Relaxed point defects in Cu3NbSe2S2 (Cmm2)

Each is one defect in a periodic cell, named by the atoms that it adds and removes. Nearby atoms may have rearranged, and its site needn't be the most stable one. Unless it was free, the lattice is the bulk crystal's, which may come from another functional.

One S vacancy (Cu18Nb6S11Se12, charge +2), relaxed in r2SCAN:
47
Lattice="0 8.0042 -5.5685 0 -8.0042 -5.5685 -11.645 4.0021 0" pbc="T T T"
S -7.775 1.891 -9.757
S -11.633 2.136 -9.664
S -3.931 2.123 -9.735
Cu -1.903 -2.029 -8.455
Nb -0.005 0.107 -8.464
Cu -9.714 1.999 -8.455
Nb -7.755 0.006 -8.397
Cu -5.851 2.047 -8.435
Nb -3.908 4.052 -8.413
Cu -2.31 1.878 -8.157
Cu -9.353 5.891 -8.179
Se -1.857 -4.02 -6.989
Se -1.957 -0.106 -6.999
Se -9.787 -0.006 -7.004
Se -5.748 0.028 -6.994
Se -9.702 3.917 -6.994
Se -1.862 3.966 -7.022
Se -5.902 4.053 -6.991
Se -9.79 7.972 -7.018
Cu -11.638 11.572 -5.761
Cu -3.885 -3.976 -5.586
Cu -7.773 0.024 -5.589
Cu -0.013 0.029 -5.605
Cu -3.871 4.008 -5.592
Cu -7.775 8 -5.592
S -3.88 -2.075 -4.195
S -7.724 -1.874 -4.174
S -0.003 -1.858 -4.221
S -7.775 1.93 -4.208
S -0.004 1.924 -4.203
S -3.888 2.125 -4.189
S -3.857 5.898 -4.186
S -7.745 6.123 -4.179
Cu -1.929 -1.997 -2.935
Cu -5.803 -1.933 -2.875
Nb 0.001 0.032 -2.865
Cu -9.719 2.009 -2.938
Cu -5.832 2.044 -2.916
Cu -1.947 2.009 -2.926
Cu -9.702 6.018 -2.929
Cu -5.796 6.029 -2.901
Nb -7.747 0.058 -2.848
Nb -3.879 4.01 -2.828
Se -2.01 -0.018 -1.436
Se -5.753 0.062 -1.43
Se -9.629 3.991 -1.444
Se -5.895 4.029 -1.437

One S vacancy (Cu18Nb6S11Se12, charge -2), loosely relaxed in r2SCAN:
47
Lattice="0 8.0042 -5.5685 0 -8.0042 -5.5685 -11.645 4.0021 0" pbc="T T T"
S -7.814 1.907 -9.812
S -0.066 -1.756 -9.706
S -3.772 2.109 -9.741
Cu -9.795 5.73 -9.055
Cu -5.823 2.019 -8.573
Nb -7.797 0.033 -8.45
Cu -1.857 1.998 -8.524
Cu -9.731 2.097 -8.462
Cu -1.954 -1.988 -8.359
Nb -3.882 3.999 -8.374
Nb -0.108 0.092 -8.285
Se -5.755 0.026 -7.093
Se -9.838 7.896 -7.144
Se -1.865 -4.035 -6.987
Se -9.784 0.036 -7.032
Se -1.834 3.899 -7.024
Se -5.932 3.98 -7.023
Se -9.688 4.067 -6.92
Se -2.134 -0.092 -6.804
Cu -3.864 -4.007 -5.557
Cu -7.742 0.05 -5.646
Cu -3.866 3.973 -5.573
Cu -7.866 7.988 -5.646
Cu -0.062 -0.106 -5.493
Cu -11.105 -3.57 -5.235
S -7.725 -1.885 -4.332
S -7.772 1.884 -4.189
S -3.895 2.089 -4.155
S -3.882 5.854 -4.165
S -7.791 6.131 -4.215
S -3.855 -2.103 -4.149
S -0.012 -1.909 -4.057
S -0.031 1.84 -4.126
Cu -5.844 -2.018 -2.956
Nb -7.8 -0.062 -2.897
Cu -1.968 1.933 -2.853
Cu -9.684 1.993 -2.863
Cu -5.849 1.977 -2.886
Cu -9.709 6.015 -2.927
Cu -5.851 5.986 -2.924
Cu -1.954 -1.985 -2.769
Nb -3.874 3.978 -2.806
Nb -11.621 3.991 -2.712
Se -5.804 -0.038 -1.456
Se -9.524 4.049 -1.441
Se -5.891 3.996 -1.418
Se -1.943 0.03 -1.294

One S vacancy (Cu18Nb6S11Se12, charge -1, atomic moments summing to 0.7 μB), loosely relaxed in r2SCAN:
47
Lattice="0 8.0042 -5.5685 0 -8.0042 -5.5685 -11.645 4.0021 0" pbc="T T T"
S -7.809 1.886 -9.812
S -3.836 2.12 -9.759
S -0.017 -1.791 -9.715
Cu -9.813 5.76 -9.028
Cu -5.834 2.015 -8.561
Cu -9.699 2.053 -8.452
Cu -1.962 -1.98 -8.419
Nb -7.78 0.014 -8.446
Cu -2.023 1.94 -8.368
Nb -3.87 4.002 -8.391
Nb -0.032 0.027 -8.294
Se -9.848 7.877 -7.158
Se -5.746 0.021 -7.078
Se -1.867 -4 -6.99
Se -9.771 0.017 -7.023
Se -5.907 3.975 -7.029
Se -1.86 3.962 -6.994
Se -2.109 -0.028 -6.879
Se -9.65 4.032 -6.936
Cu -3.869 -3.986 -5.572
Cu -7.737 0.038 -5.638
Cu -3.884 3.953 -5.574
Cu -7.872 7.969 -5.648
Cu -0.044 -0.05 -5.499
Cu -11.172 -3.591 -5.269
S -7.727 -1.894 -4.317
S -7.777 1.88 -4.185
S -3.882 5.857 -4.182
S -7.781 6.115 -4.213
S -3.857 -2.096 -4.15
S -0.015 -1.875 -4.085
S -0.017 1.86 -4.128
S -3.883 2.082 -4.146
Cu -5.84 -2.024 -2.939
Nb -7.805 -0.062 -2.894
Cu -9.694 1.989 -2.866
Cu -5.848 1.974 -2.888
Cu -9.695 6.011 -2.913
Cu -5.84 5.986 -2.924
Cu -1.95 -1.955 -2.788
Cu -1.954 1.959 -2.84
Nb -3.877 3.984 -2.816
Nb -11.612 4.009 -2.72
Se -5.81 -0.041 -1.455
Se -9.532 4.043 -1.43
Se -5.896 3.994 -1.428
Se -1.907 0.057 -1.269

One Se vacancy (Cu18Nb6S12Se11, charge +2), loosely relaxed in r2SCAN:
47
Lattice="0 8.0042 -5.5685 0 -8.0042 -5.5685 -11.645 4.0021 0" pbc="T T T"
Cu -11.626 4.005 -11.111
S -7.757 1.869 -9.768
S -0.05 -1.812 -9.719
S -0.06 1.818 -9.719
S -3.875 2.106 -9.742
Cu -9.781 1.693 -8.771
Cu -9.779 6.327 -8.796
Cu -1.943 -1.983 -8.474
Cu -5.812 2.001 -8.45
Cu -1.947 1.983 -8.464
Nb -7.718 -0.014 -8.379
Nb -3.883 4.001 -8.389
Nb -11.562 4.006 -8.299
Se -2.04 -0.004 -7.09
Se -1.844 -4.001 -6.996
Se -9.789 0.015 -7.026
Se -5.725 0.014 -6.973
Se -5.905 4 -6.999
Se -1.862 4.004 -6.995
Se -9.789 7.975 -7.024
Cu -3.861 -4.008 -5.576
Cu -7.758 0.051 -5.571
Cu -3.878 3.99 -5.58
Cu -7.752 7.965 -5.568
Cu -0.377 0.001 -5.442
S -3.877 -2.118 -4.175
S -7.748 -1.864 -4.214
S -0.007 -1.875 -4.179
S -7.734 1.908 -4.154
S -0.003 1.871 -4.178
S -3.857 2.105 -4.173
S -3.867 5.884 -4.186
S -7.725 6.101 -4.16
Cu -5.814 -2.007 -2.885
Cu -1.944 -1.989 -2.891
Cu -9.683 1.996 -2.906
Cu -5.782 1.994 -2.875
Cu -1.932 1.979 -2.884
Cu -9.675 5.994 -2.914
Cu -5.783 6.009 -2.875
Nb -7.715 0.013 -2.809
Nb -11.614 3.997 -2.777
Nb -3.862 3.995 -2.823
Se -5.722 -0.014 -1.409
Se -1.99 -0.007 -1.396
Se -9.589 3.999 -1.412
Se -5.869 4 -1.428

One Se vacancy (Cu18Nb6S12Se11, charge -2), loosely relaxed in r2SCAN:
47
Lattice="0 8.0042 -5.5685 0 -8.0042 -5.5685 -11.645 4.0021 0" pbc="T T T"
S -3.883 2.121 -9.777
S -0.022 -1.959 -9.683
S -7.768 1.962 -9.712
S -0.001 1.814 -9.625
Cu -2.034 -1.958 -8.531
Cu -5.796 1.99 -8.482
Cu -9.667 5.954 -8.494
Nb -7.77 0.035 -8.395
Cu -2.018 1.915 -8.428
Cu -9.626 2.192 -8.446
Nb -3.883 4.005 -8.42
Nb -0.066 -0.072 -8.262
Se -1.881 -4.003 -7.043
Se -2.199 -0.062 -6.979
Se -5.745 -0.014 -7.004
Se -9.778 0.129 -6.999
Se -5.912 3.993 -7.022
Se -1.868 3.994 -7.028
Se -9.768 7.958 -6.999
Cu -11.422 4.086 -5.655
Cu -3.879 -3.989 -5.607
Cu -7.79 -0.033 -5.566
Cu -3.904 3.958 -5.613
Cu -7.758 8.07 -5.564
Cu -0.041 7.926 -5.508
S -11.554 2.214 -4.274
S -3.854 -2.102 -4.207
S -7.745 -1.925 -4.155
S -7.755 1.868 -4.173
S -3.875 2.082 -4.205
S -11.596 5.867 -4.221
S -3.932 5.851 -4.226
S -7.794 6.141 -4.18
Cu -1.886 -2.017 -2.972
Cu -5.787 -1.98 -2.91
Cu -9.684 2.012 -2.893
Cu -5.81 1.966 -2.918
Cu -1.931 1.994 -2.937
Nb -3.897 3.981 -2.859
Cu -9.715 6.047 -2.866
Cu -5.845 5.987 -2.917
Nb -7.756 -0.02 -2.811
Nb -11.631 4.015 -2.804
Se -5.726 0.002 -1.413
Se -2.024 -0.017 -1.444
Se -9.631 4.016 -1.386
Se -5.903 3.983 -1.449

One Se vacancy (Cu18Nb6S12Se11, charge +1, atomic moments summing to 0.7 μB), loosely relaxed in r2SCAN:
47
Lattice="0 8.0042 -5.5685 0 -8.0042 -5.5685 -11.645 4.0021 0" pbc="T T T"
S -0.041 -1.849 -9.757
S -7.76 1.863 -9.764
S -0.051 1.861 -9.754
S -3.882 2.113 -9.741
Cu -9.784 1.685 -8.761
Cu -9.782 6.335 -8.78
Cu -1.939 -2.017 -8.467
Cu -5.817 2.003 -8.451
Cu -1.954 2.002 -8.469
Nb -7.716 -0.018 -8.378
Nb -11.64 4.006 -8.371
Nb -3.884 4.002 -8.384
Se -2.055 -0.007 -7.065
Se -1.843 -4.006 -6.984
Se -9.778 0.006 -7.017
Se -5.721 0.01 -6.978
Se -5.909 4.001 -6.996
Se -1.862 3.995 -6.991
Se -9.778 7.99 -7.014
Cu -11.612 -3.995 -5.57
Cu -3.864 -4.003 -5.57
Cu -7.749 0.048 -5.569
Cu -3.879 3.991 -5.576
Cu -7.745 7.963 -5.569
Cu -0.369 0.001 -5.437
S -3.872 -2.116 -4.17
S -7.751 -1.857 -4.202
S -0.006 -1.877 -4.17
S -7.731 1.911 -4.155
S -0.004 1.874 -4.173
S -3.855 2.105 -4.172
S -3.866 5.876 -4.177
S -7.723 6.096 -4.163
Cu -5.811 -2.001 -2.884
Cu -1.942 -1.995 -2.878
Cu -9.678 2.005 -2.9
Cu -5.781 1.998 -2.879
Cu -1.932 1.981 -2.877
Cu -9.674 5.996 -2.913
Cu -5.785 5.997 -2.877
Nb -7.715 0.017 -2.807
Nb -11.612 4 -2.782
Nb -3.859 3.991 -2.816
Se -5.715 -0.011 -1.408
Se -1.986 -0.007 -1.398
Se -9.582 4.005 -1.418
Se -5.872 3.997 -1.423

One Se vacancy (Cu18Nb6S12Se11, charge -1, atomic moments summing to 0.7 μB), loosely relaxed in r2SCAN:
47
Lattice="0 8.0042 -5.5685 0 -8.0042 -5.5685 -11.645 4.0021 0" pbc="T T T"
S -3.894 2.117 -9.761
S -0.017 -1.937 -9.718
S -7.782 1.933 -9.707
S -11.64 5.843 -9.675
Cu -2.01 -1.98 -8.497
Cu -5.816 2.005 -8.466
Cu -9.687 2.06 -8.467
Cu -9.693 6.036 -8.514
Nb -7.767 0.023 -8.374
Cu -2.003 1.944 -8.448
Nb -3.881 4.003 -8.409
Nb -0.082 -0.05 -8.348
Se -1.868 -4.006 -7.037
Se -5.744 -0.004 -6.992
Se -2.125 -0.04 -6.955
Se -9.776 0.075 -6.986
Se -5.902 4.008 -7.009
Se -1.864 3.991 -7.03
Se -9.769 7.971 -6.998
Cu -11.521 4.02 -5.651
Cu -3.87 -4.003 -5.598
Cu -7.769 -0.016 -5.558
Cu -3.881 3.998 -5.602
Cu -7.77 8.048 -5.558
Cu -0.027 7.957 -5.56
S -3.864 -2.114 -4.197
S -7.747 1.875 -4.162
S -3.874 2.104 -4.204
S -11.577 2.158 -4.249
S -11.598 5.858 -4.239
S -3.918 5.873 -4.201
S -7.779 6.143 -4.17
S -7.755 -1.905 -4.147
Cu -1.902 -2.016 -2.953
Cu -1.922 1.997 -2.95
Cu -5.794 -1.985 -2.897
Cu -9.686 2.003 -2.893
Cu -5.8 1.98 -2.9
Cu -9.716 6.037 -2.877
Cu -5.837 5.994 -2.902
Nb -7.745 -0.007 -2.798
Nb -11.628 4.004 -2.839
Nb -3.887 3.99 -2.846
Se -2.007 -0.01 -1.459
Se -5.731 0.003 -1.405
Se -9.635 4.011 -1.41
Se -5.895 3.989 -1.44

One Cu vacancy (Cu17Nb6S12Se12, charge -1), loosely relaxed in r2SCAN:
47
Lattice="0 8.0042 -5.5685 0 -8.0042 -5.5685 -11.645 4.0021 0" pbc="T T T"
S -7.781 1.9 -9.713
S -0.008 1.938 -9.69
S -11.641 2.065 -9.688
S -3.87 2.097 -9.713
Nb -0.004 0.001 -8.455
Cu -5.826 1.999 -8.454
Cu -1.908 -2.028 -8.421
Nb -7.765 -0.004 -8.387
Cu -9.734 1.976 -8.416
Cu -1.915 2.025 -8.418
Nb -3.884 4.002 -8.387
Cu -9.742 6.032 -8.424
Se -1.88 -4.046 -6.988
Se -9.769 -0.05 -6.99
Se -5.742 -0.011 -6.997
Se -2.004 -0.002 -7
Se -9.647 4.005 -7.001
Se -5.906 4.009 -6.996
Se -1.879 4.049 -6.991
Se -9.772 8.048 -6.987
Cu -3.895 -4.049 -5.576
Cu -7.761 -0.031 -5.577
Cu -0.003 0 -5.583
Cu -3.886 4.034 -5.577
Cu -7.758 8.046 -5.576
S -3.909 -2.142 -4.205
S -7.792 -1.895 -4.157
S -0.002 -1.879 -4.187
S -7.759 1.872 -4.205
S -0.003 1.879 -4.185
S -3.892 2.132 -4.205
S -3.859 5.897 -4.157
S -7.743 6.14 -4.204
Cu -5.838 -2.007 -2.907
Cu -1.973 -1.961 -2.934
Cu -9.684 2.046 -2.928
Cu -5.825 2 -2.92
Cu -1.967 1.956 -2.927
Cu -9.68 5.961 -2.932
Cu -5.814 6.006 -2.908
Nb -7.773 0.005 -2.823
Nb -0.004 -0.004 -2.787
Nb -3.878 3.997 -2.823
Se -2.038 -0.003 -1.478
Se -9.602 4.003 -1.473
Se -5.746 0.007 -1.445
Se -5.907 3.992 -1.445

One Nb vacancy (Cu18Nb5S12Se12, charge -5), loosely relaxed in r2SCAN:
47
Lattice="0 8.0042 -5.5685 0 -8.0042 -5.5685 -11.645 4.0021 0" pbc="T T T"
Cu -11.63 4.014 -10.032
S -7.802 1.96 -9.711
S -3.835 2.034 -9.711
Cu -1.515 -1.43 -8.474
Cu -1.603 1.511 -8.514
Cu -5.818 1.988 -8.513
Cu -10.054 2.501 -8.503
Cu -10.043 5.516 -8.49
Nb -7.834 0.07 -8.386
Nb -3.815 3.924 -8.387
Se -1.898 -4.025 -7.005
Se -9.796 -0.039 -6.982
Se -5.78 -0.007 -7.013
Se -5.869 3.99 -7.017
Se -1.857 4.047 -6.985
Se -9.766 8.038 -6.998
Se -2.209 0.025 -6.8
Se -9.441 3.996 -6.81
Cu 0 -0.023 -5.856
Cu -3.891 -4.133 -5.583
Cu -7.785 -0.116 -5.577
Cu -3.867 4.109 -5.577
Cu -7.768 8.127 -5.583
S -11.632 -1.819 -4.318
S -0.002 5.839 -4.33
S -3.884 -2.205 -4.209
S -7.765 1.813 -4.205
S -0.012 1.902 -4.249
S -11.641 2.098 -4.25
S -3.892 2.18 -4.202
S -7.781 6.2 -4.21
S -7.814 -1.96 -4.138
S -3.861 5.948 -4.139
Cu -5.817 -2.052 -2.945
Cu -1.933 -2.013 -2.938
Nb -0.005 0 -2.938
Cu -9.705 1.998 -2.934
Cu -5.831 1.989 -2.925
Cu -1.946 2.01 -2.931
Cu -9.728 6.02 -2.934
Cu -5.853 6.036 -2.944
Nb -7.797 -0.068 -2.825
Nb -3.87 4.06 -2.824
Se -5.742 -0.012 -1.452
Se -1.982 -0.004 -1.531
Se -9.672 4.009 -1.53
Se -5.922 3.995 -1.451

One Nb vacancy (Cu18Nb5S12Se12, charge -4, atomic moments summing to 0.8 μB), loosely relaxed in r2SCAN:
47
Lattice="0 8.0042 -5.5685 0 -8.0042 -5.5685 -11.645 4.0021 0" pbc="T T T"
S -7.784 1.922 -9.756
S -3.853 2.055 -9.742
Cu -11.503 4 -9.192
Cu -9.809 2.009 -8.495
Cu -5.824 1.991 -8.525
Cu -9.794 6.004 -8.487
Cu -1.842 -1.813 -8.431
Nb -7.804 0.025 -8.425
Cu -1.842 1.827 -8.435
Nb -3.839 3.949 -8.412
Se -5.752 -0.007 -7.051
Se -9.775 4.001 -7.146
Se -1.875 -4.021 -7.009
Se -9.784 -0.043 -7.02
Se -5.898 3.999 -7.039
Se -1.862 4.019 -7.008
Se -9.753 8.05 -7.021
Se -2.198 0.007 -6.912
Cu -0.091 -0.007 -5.717
Cu -3.876 -4.105 -5.607
Cu -7.764 -0.083 -5.619
Cu -3.874 4.104 -5.606
Cu -7.742 8.082 -5.62
S -7.757 1.846 -4.253
S -7.76 6.159 -4.251
S -0.025 -5.881 -4.173
S -3.872 -2.184 -4.235
S -7.781 -1.92 -4.184
S -0.003 -1.878 -4.249
S -0.007 1.868 -4.249
S -3.864 2.182 -4.235
S -3.843 5.949 -4.175
S -0.04 5.877 -4.178
Cu -5.806 -2.03 -2.968
Cu -9.691 2.018 -2.974
Cu -5.809 2.019 -2.983
Cu -9.701 5.987 -2.969
Cu -5.825 6.028 -2.982
Cu -1.939 -2.005 -2.946
Nb -7.771 -0.022 -2.861
Nb -0.001 -0.004 -2.875
Cu -1.941 1.996 -2.942
Nb -3.842 4.056 -2.849
Se -5.722 0.012 -1.496
Se -2.019 -0.005 -1.529
Se -9.613 4.001 -1.542
Se -5.897 4.004 -1.487

One interstitial S atom (Cu18Nb6S13Se12, charge -2), loosely relaxed in r2SCAN:
49
Lattice="0 8.0042 -5.5685 0 -8.0042 -5.5685 -11.645 4.0021 0" pbc="T T T"
S -0.008 -1.862 -9.707
S -7.878 1.905 -9.656
S -3.876 1.918 -9.688
S -0.019 1.888 -9.735
Cu -5.875 2.003 -8.455
Nb -3.82 3.902 -8.46
Cu -1.906 -1.938 -8.405
Cu -1.926 1.942 -8.435
Cu -9.757 2.007 -8.36
Nb -11.612 4.033 -8.354
Cu -9.698 6.098 -8.441
Nb -7.84 0 -8.331
Se -1.809 4.032 -7.061
Se -5.854 4.106 -7.099
Se -1.796 -4.036 -7.038
Se -5.827 0.008 -6.993
Se -9.602 4.039 -6.967
Se -9.833 8.015 -7.007
Se -9.855 0.01 -6.907
Se -1.974 0.009 -6.922
Se -5.906 7.971 -6.384
Cu -3.809 -4.359 -5.674
Cu -3.806 4.353 -5.675
Cu -0.101 8.005 -5.564
Cu -7.839 0.012 -5.505
Cu -11.578 4.012 -5.548
Cu -8.022 7.991 -5.49
S -3.686 -2.433 -4.43
S -3.664 2.437 -4.415
S -7.867 -1.911 -4.157
S -7.851 1.937 -4.159
S -11.574 2.115 -4.186
S -11.577 5.874 -4.143
S -7.874 6.086 -4.06
S -3.862 6.087 -4.117
S -5.171 0.007 -3.833
Cu -5.686 -2.126 -3.246
Cu -5.659 2.129 -3.23
Cu -1.896 -2.062 -3.019
Cu -1.899 2.033 -2.973
Nb -3.801 4.11 -2.887
Cu -5.857 6.009 -2.884
Cu -9.655 1.951 -2.845
Nb -11.64 3.972 -2.802
Nb -7.426 0.011 -2.741
Cu -9.736 5.976 -2.729
Se -2.084 -0.016 -1.527
Se -5.84 3.901 -1.526
Se -9.678 3.961 -1.339

One interstitial S atom (Cu18Nb6S13Se12, charge -1, atomic moments summing to 0.8 μB), loosely relaxed in r2SCAN:
49
Lattice="0 8.0042 -5.5685 0 -8.0042 -5.5685 -11.645 4.0021 0" pbc="T T T"
S -0.004 -1.866 -9.709
S -7.859 1.894 -9.702
S -0.01 1.888 -9.738
S -3.875 1.952 -9.707
Cu -5.868 1.996 -8.489
Cu -9.69 6.076 -8.451
Cu -1.914 -1.939 -8.415
Nb -7.833 -0.005 -8.365
Cu -9.736 2.005 -8.385
Cu -1.924 1.953 -8.44
Nb -3.828 3.903 -8.432
Nb -11.614 4.028 -8.36
Se -5.866 4.071 -7.072
Se -1.817 -4.008 -7.01
Se -5.811 0.002 -7.04
Se -9.602 4.035 -6.975
Se -1.819 4.016 -7.034
Se -9.825 8.018 -7.016
Se -9.831 0.006 -6.924
Se -1.979 0.014 -6.933
Se -5.886 7.944 -6.548
Cu -3.834 -4.283 -5.641
Cu -11.587 4.012 -5.552
Cu -3.822 4.282 -5.642
Cu -0.072 8.001 -5.564
Cu -7.807 0.011 -5.53
Cu -7.962 7.976 -5.52
S -3.727 -2.376 -4.348
S -3.697 2.384 -4.341
S -7.816 1.938 -4.154
S -11.585 2.115 -4.184
S -7.823 -1.905 -4.148
S -11.594 5.88 -4.148
S -7.859 6.082 -4.104
S -3.868 6.052 -4.129
S -5.137 0.015 -3.947
Cu -5.692 -2.027 -3.063
Cu -5.685 2.059 -3.098
Cu -1.899 -2.057 -2.983
Cu -9.658 1.977 -2.861
Cu -1.899 2.038 -2.938
Nb -3.813 4.105 -2.858
Cu -5.862 5.997 -2.906
Nb -7.562 0.012 -2.766
Nb -11.639 3.98 -2.806
Cu -9.729 5.982 -2.768
Se -2.063 -0.016 -1.503
Se -5.859 3.919 -1.501
Se -9.663 3.974 -1.358

One interstitial Se atom (Cu18Nb6S12Se13, charge -2), loosely relaxed in r2SCAN:
49
Lattice="0 8.0042 -5.5685 0 -8.0042 -5.5685 -11.645 4.0021 0" pbc="T T T"
Cu -11.63 3.961 -11.096
S -7.818 1.812 -9.922
S -0.051 1.884 -9.766
S -3.759 2.084 -9.847
S -11.473 2.148 -9.646
Cu -5.771 1.806 -8.868
Cu -9.759 6.1 -8.556
Nb -7.88 0.038 -8.431
Cu -1.968 1.98 -8.448
Cu -9.57 2.202 -8.423
Nb -3.991 3.969 -8.415
Nb -11.618 4.055 -8.337
Cu -1.637 -2.147 -8.204
Se -6.295 3.829 -7.735
Se -5.764 -0.079 -7.195
Se -1.784 4.006 -7.092
Se -9.839 8.069 -7.087
Se -9.599 4.187 -6.954
Se -5.813 7.824 -6.992
Se -1.797 -4.057 -6.852
Se -1.95 0.028 -6.898
Se -9.792 0.238 -6.904
Cu -3.531 4.674 -5.758
Cu -3.83 -4.009 -5.641
Cu -7.707 0.149 -5.631
Cu -7.899 7.887 -5.634
Cu -11.615 4.141 -5.514
Se -5.688 4.571 -4.958
S -7.867 -1.772 -4.329
S -3.86 -2.135 -4.209
S -11.622 2.204 -4.191
S -7.693 1.945 -4.13
S -0.135 1.961 -4.056
S -3.233 6.145 -4.073
S -8.176 6.153 -4.113
S -3.811 2.01 -3.972
Cu -5.917 -2.023 -3.168
Nb -3.932 4.13 -2.966
Cu -6.15 5.882 -3.001
Cu -1.948 -2.023 -2.925
Nb -7.783 0.027 -2.861
Cu -9.675 2.097 -2.935
Nb -0.046 0.035 -2.768
Cu -5.731 1.928 -2.729
Cu -2.027 2.001 -2.662
Cu -9.96 6.199 -2.704
Se -9.652 4.08 -1.401
Se -2.016 -0.081 -1.344
Se -5.864 3.951 -1.347

One interstitial Se atom (Cu18Nb6S12Se13, charge -1, atomic moments summing to 0.7 μB), loosely relaxed in r2SCAN:
49
Lattice="0 8.0042 -5.5685 0 -8.0042 -5.5685 -11.645 4.0021 0" pbc="T T T"
Cu -0.003 -0.048 -11.094
S -7.823 1.829 -9.878
S -0.051 1.887 -9.773
S -3.787 2.102 -9.819
S -11.56 2.14 -9.633
Cu -5.777 1.813 -8.802
Cu -1.966 1.996 -8.461
Cu -9.758 6.095 -8.549
Nb -7.858 0.027 -8.416
Cu -9.623 2.142 -8.421
Nb -3.984 3.98 -8.374
Nb -11.635 4.064 -8.336
Cu -1.711 -2.072 -8.151
Se -6.321 3.839 -7.647
Se -5.764 -0.048 -7.139
Se -1.737 4.021 -7.116
Se -9.83 8.063 -7.073
Se -9.617 4.158 -6.967
Se -5.809 7.879 -7.008
Se -1.853 -4.073 -6.89
Se -1.964 0.064 -6.886
Se -9.801 0.181 -6.919
Cu -3.429 4.736 -5.758
Cu -3.868 -4.01 -5.612
Cu -7.733 0.139 -5.622
Cu -7.884 7.919 -5.621
Cu -11.612 4.139 -5.514
Se -5.629 4.648 -5.204
S -7.86 -1.78 -4.313
S -3.89 -2.146 -4.194
S -7.706 1.952 -4.15
S -11.618 2.195 -4.203
S -8.083 6.146 -4.119
S -0.1 1.946 -4.049
S -3.81 1.985 -4.019
S -3.416 6.145 -3.956
Cu -5.923 -2.016 -3.117
Cu -1.946 -2.026 -2.955
Cu -5.989 5.923 -3.032
Nb -7.789 0.034 -2.862
Cu -9.675 2.086 -2.934
Nb -3.872 4.042 -2.938
Nb -0.032 0.014 -2.767
Cu -5.746 1.936 -2.798
Cu -2.017 1.946 -2.697
Cu -9.891 6.142 -2.722
Se -2.022 -0.101 -1.354
Se -9.65 4.047 -1.389
Se -5.856 3.985 -1.442

One interstitial Cu atom (Cu19Nb6S12Se12, charge +1), relaxed in r2SCAN:
49
Lattice="0 8.0042 -5.5685 0 -8.0042 -5.5685 -11.645 4.0021 0" pbc="T T T"
Cu -11.607 3.978 -11.127
S -3.876 2.09 -9.807
S -7.783 1.879 -9.737
S -11.622 2.104 -9.735
S -11.616 5.872 -9.749
Cu -1.937 -1.994 -8.506
Cu -5.802 1.948 -8.524
Cu -1.953 1.954 -8.532
Nb -7.781 -0.008 -8.378
Cu -9.7 2.001 -8.427
Nb -11.634 3.995 -8.378
Nb -3.882 3.974 -8.445
Cu -9.684 5.992 -8.439
Se -1.873 -3.992 -7.053
Se -1.858 3.953 -7.052
Se -9.783 -0.01 -6.965
Se -5.744 -0.017 -7.013
Se -2.032 -0.012 -7.018
Se -5.903 3.947 -7.05
Se -9.638 3.994 -6.959
Se -9.773 7.994 -6.992
Cu -3.883 6.422 -6.545
Cu -3.878 3.978 -5.653
Cu -3.874 -4.019 -5.629
Cu -7.752 -0.024 -5.561
Cu -0.033 -0.029 -5.561
Cu -7.791 7.999 -5.557
S -3.884 -2.136 -4.227
S -7.769 1.869 -4.174
S -0.006 1.86 -4.173
S -3.883 2.136 -4.217
S -3.891 5.945 -4.238
S -7.797 6.114 -4.179
S -7.726 -1.891 -4.132
S -0.03 -1.897 -4.137
Cu -5.766 -1.994 -2.856
Cu -1.997 -2.001 -2.864
Cu -9.706 1.993 -2.886
Cu -5.823 2.038 -2.936
Cu -1.951 2.013 -2.937
Nb -3.884 4.028 -2.879
Cu -9.719 6.001 -2.873
Cu -5.844 6.008 -2.938
Nb -7.752 0 -2.802
Nb -0.01 -0.01 -2.803
Se -5.891 4.02 -1.474
Se -2.027 0.048 -1.373
Se -5.731 0.059 -1.381
Se -9.628 3.993 -1.431

One interstitial Nb atom (Cu18Nb7S12Se12, charge +5), loosely relaxed in r2SCAN:
49
Lattice="0 8.0042 -5.5685 0 -8.0042 -5.5685 -11.645 4.0021 0" pbc="T T T"
S -7.793 1.864 -9.734
S -11.598 2.141 -9.738
S -3.894 2.084 -9.715
S -11.611 5.874 -9.716
Cu -1.87 -2.12 -8.55
Cu -1.908 2.084 -8.55
Cu -5.881 2.106 -8.53
Nb -7.793 0 -8.371
Cu -9.692 2.011 -8.442
Nb -11.611 4.002 -8.371
Nb -3.883 3.995 -8.404
Cu -9.708 6.011 -8.408
Se -1.862 4.051 -7.051
Se -1.865 -4.062 -7.043
Se -9.798 0.004 -7.003
Se -9.61 4.006 -6.996
Se -5.895 4.055 -7.034
Se -5.742 -0.008 -6.937
Se -2.02 0.009 -6.939
Se -9.788 7.995 -6.937
Cu -3.877 -4.157 -5.641
Cu -11.635 -3.981 -5.551
Cu -3.871 4.152 -5.645
Cu -7.773 7.986 -5.551
Cu -7.867 0.004 -5.526
Cu -11.548 4.004 -5.524
Nb -3.88 -0.004 -5.364
S -3.88 -2.122 -4.281
S -3.891 2.114 -4.282
S -7.804 -1.887 -4.166
S -11.594 2.118 -4.15
S -11.615 5.889 -4.158
S -7.807 1.887 -4.15
S -3.872 5.911 -4.142
S -7.801 6.131 -4.147
Cu -5.867 5.904 -2.969
Cu -5.839 -1.962 -2.938
Cu -1.928 -1.963 -2.94
Cu -1.941 1.947 -2.938
Cu -5.838 1.957 -2.93
Nb -7.793 -0.002 -2.786
Cu -9.698 2.003 -2.812
Nb -11.615 4.002 -2.783
Nb -3.882 4.001 -2.834
Cu -9.703 5.998 -2.839
Se -5.896 3.944 -1.47
Se -5.74 -0.005 -1.425
Se -2.023 -0.006 -1.423
Se -9.619 4.01 -1.372
